Relaxed crystal structures

ZnZrN (I4/mmm), relaxed in r2SCAN:
{"group": "I4/mmm", "cell": {"a": 3.242, "c": 16.424}, "sites": [["Zn", "4c", 0, 0.5, 0], ["Zr", "4e", 0, 0, 0.179], ["N", "4e", 0, 0, 0.3104]]}

ZnZrN (P3m1), relaxed in r2SCAN:
{"group": "P3m1", "cell": {"a": 3.239, "c": 9.731}, "sites": [["Zr", "1a", 0, 0, 0], ["N", "1b", "1/3", "2/3", 0.1348], ["Zr", "1c", "2/3", "1/3", 0.2778], ["N", "1a", 0, 0, 0.3843], ["Zn", "1a", 0, 0, 0.5804], ["Zn", "1b", "1/3", "2/3", 0.7681]]}

ZnZrN (P4/nmm), relaxed in r2SCAN:
{"group": "P4/nmm", "origin": 2, "cell": {"a": 3.242, "c": 7.457}, "sites": [["Zn", "2c", 0.25, 0.25, 0.0678], ["N", "2c", 0.25, 0.25, 0.3467], ["Zr", "2c", 0.25, 0.25, 0.6499]]}

ZnZrN (P4/nmm), relaxed in r2SCAN:
{"group": "P4/nmm", "origin": 2, "cell": {"a": 3.254, "c": 94.24}, "sites": [["Zn", "2c", 0.25, 0.25, 0.007], ["Zn", "2c", 0.25, 0.25, 0.9789], ["Zn", "2c", 0.25, 0.25, 0.0352], ["Zn", "2c", 0.25, 0.25, 0.9507], ["Zn", "2c", 0.25, 0.25, 0.0633], ["Zn", "2c", 0.25, 0.25, 0.9226], ["Zn", "2c", 0.25, 0.25, 0.0915], ["Zn", "2c", 0.25, 0.25, 0.8945], ["Zn", "2c", 0.25, 0.25, 0.1196], ["Zn", "2c", 0.25, 0.25, 0.8662], ["Zn", "2c", 0.25, 0.25, 0.1473], ["Zn", "2c", 0.25, 0.25, 0.8376], ["Zn", "2c", 0.25, 0.25, 0.1747], ["N", "2c", 0.25, 0.25, 0.1966], ["Zr", "2c", 0.25, 0.25, 0.2208], ["N", "2c", 0.25, 0.25, 0.2451], ["Zr", "2c", 0.25, 0.25, 0.2692], ["N", "2c", 0.25, 0.25, 0.2935], ["Zr", "2c", 0.25, 0.25, 0.3178], ["N", "2c", 0.25, 0.25, 0.3421], ["Zr", "2c", 0.25, 0.25, 0.3664], ["N", "2c", 0.25, 0.25, 0.3907], ["Zr", "2c", 0.25, 0.25, 0.415], ["N", "2c", 0.25, 0.25, 0.4393], ["Zr", "2c", 0.25, 0.25, 0.4636], ["N", "2c", 0.25, 0.25, 0.4879], ["Zr", "2c", 0.25, 0.25, 0.5121], ["N", "2c", 0.25, 0.25, 0.5364], ["Zr", "2c", 0.25, 0.25, 0.5607], ["N", "2c", 0.25, 0.25, 0.585], ["Zr", "2c", 0.25, 0.25, 0.6093], ["N", "2c", 0.25, 0.25, 0.6336], ["Zr", "2c", 0.25, 0.25, 0.6579], ["N", "2c", 0.25, 0.25, 0.6822], ["Zr", "2c", 0.25, 0.25, 0.7065], ["N", "2c", 0.25, 0.25, 0.7308], ["Zr", "2c", 0.25, 0.25, 0.7552], ["N", "2c", 0.25, 0.25, 0.7797], ["Zr", "2c", 0.25, 0.25, 0.8035]]}

ZnZrN (P3), relaxed in r2SCAN:
{"group": "P3", "cell": {"a": 5.591, "c": 34.743}, "sites": [["Zr", "3d", 0.6678, 0.0075, 0], ["N", "3d", 0.3313, -0.0021, 0.0388], ["Zr", "1a", 0, 0, 0.0756], ["Zr", "1b", "1/3", "2/3", 0.0754], ["Zr", "1c", "2/3", "1/3", 0.0756], ["N", "3d", 0.6663, -0.0002, 0.113], ["Zr", "3d", 0.3333, 0, 0.1539], ["N", "3d", 0.6666, 0.0001, 0.1946], ["Zr", "1a", 0, 0, 0.2307], ["Zr", "1b", "1/3", "2/3", 0.2308], ["Zr", "1c", "2/3", "1/3", 0.2308], ["N", "3d", 0.3334, -0.0001, 0.2678], ["Zr", "3d", 0.6671, 0.0001, 0.3086], ["N", "3d", 0.3333, 0, 0.3495], ["Zr", "1a", 0, 0, 0.3862], ["Zr", "1b", "1/3", "2/3", 0.3859], ["Zr", "1c", "2/3", "1/3", 0.386], ["N", "3d", 0.6662, -0.0001, 0.4224], ["Zr", "3d", 0.3344, -0.0004, 0.4635], ["N", "3d", 0.6631, -0.0007, 0.504], ["Zr", "1a", 0, 0, 0.5397], ["Zr", "1b", "1/3", "2/3", 0.5427], ["Zr", "1c", "2/3", "1/3", 0.5423], ["N", "3d", 0.3275, 0.0007, 0.5741], ["Zn", "1a", 0, 0, 0.6233], ["Zn", "3d", 0.4665, -0.0032, 0.6265], ["Zn", "1b", "1/3", "2/3", 0.6849], ["Zn", "3d", 0.8489, 0.6675, 0.6849], ["Zn", "1c", "2/3", "1/3", 0.746], ["Zn", "3d", 0.1617, 0.3342, 0.7455], ["Zn", "1a", 0, 0, 0.8074], ["Zn", "3d", 0.5081, 0.0012, 0.807], ["Zn", "1b", "1/3", "2/3", 0.868], ["Zn", "3d", 0.8487, 0.6645, 0.8694], ["Zn", "1c", "2/3", "1/3", 0.933], ["Zn", "3d", 0.1125, 0.3362, 0.9306]]}

ZnZrN (P3m1), relaxed in r2SCAN:
{"group": "P3m1", "cell": {"a": 3.292, "c": 9.67}, "sites": [["Zn", "1b", "1/3", "2/3", 0], ["Zr", "1a", 0, 0, 0.2276], ["N", "1c", "2/3", "1/3", 0.3581], ["Zn", "1b", "1/3", "2/3", 0.4617], ["N", "1b", "1/3", "2/3", 0.6634], ["Zr", "1a", 0, 0, 0.7567]]}

ZnZrN (Pmma), relaxed in r2SCAN:
{"group": "Pmma", "cell": {"a": 4.585, "b": 47.407, "c": 4.59}, "sites": [["Zn", "2e", 0.25, 0, 0.3338], ["Zn", "4k", 0.25, 0.028, 0.833], ["Zn", "4k", 0.25, 0.0561, 0.3333], ["Zn", "4k", 0.25, 0.0846, 0.8347], ["Zn", "4k", 0.25, 0.1113, 0.3333], ["Zn", "4k", 0.25, 0.1419, 0.8308], ["Zn", "4k", 0.25, 0.166, 0.3242], ["N", "4k", 0.25, 0.2103, 0.248], ["Zr", "4k", 0.25, 0.2105, 0.7543], ["N", "4k", 0.25, 0.2577, 0.7496], ["Zr", "4k", 0.25, 0.2587, 0.25], ["N", "4k", 0.25, 0.3069, 0.2502], ["Zr", "4k", 0.25, 0.3064, 0.7498], ["N", "4k", 0.25, 0.3549, 0.7503], ["Zr", "4k", 0.25, 0.355, 0.2502], ["N", "4k", 0.25, 0.4033, 0.2499], ["Zr", "4k", 0.25, 0.4033, 0.7501], ["N", "4k", 0.25, 0.4517, 0.7501], ["Zr", "4k", 0.25, 0.4516, 0.25], ["N", "2f", 0.25, 0.5, 0.2497], ["Zr", "2f", 0.25, 0.5, 0.7498]]}

ZnZrN (Pbcm), relaxed in r2SCAN:
{"group": "Pbcm", "cell": {"a": 43.694, "b": 4.59, "c": 4.592}, "sites": [["Zn", "4d", 0.0151, -0.0839, 0.25], ["Zn", "4d", 0.0452, 0.4159, 0.25], ["Zn", "4d", 0.0763, 0.9155, 0.25], ["Zn", "4d", 0.1051, 0.4167, 0.25], ["Zn", "4d", 0.138, 0.9193, 0.25], ["Zn", "4d", 0.1643, 0.4267, 0.25], ["Zr", "4d", 0.2124, 0.9955, 0.25], ["Zr", "4d", 0.2646, 0.5001, 0.25], ["Zr", "4d", 0.3162, 0.0002, 0.25], ["Zr", "4d", 0.369, 0.4998, 0.25], ["Zr", "4d", 0.4214, -0.0001, 0.25], ["Zr", "4d", 0.4736, 0.5001, 0.25], ["N", "4d", 0.212, 0.5021, 0.25], ["N", "4d", 0.2634, 0.0005, 0.25], ["N", "4d", 0.3169, 0.4996, 0.25], ["N", "4d", 0.3688, 0.9997, 0.25], ["N", "4d", 0.4213, 0.5, 0.25], ["N", "4d", 0.4739, 0.0002, 0.25]]}
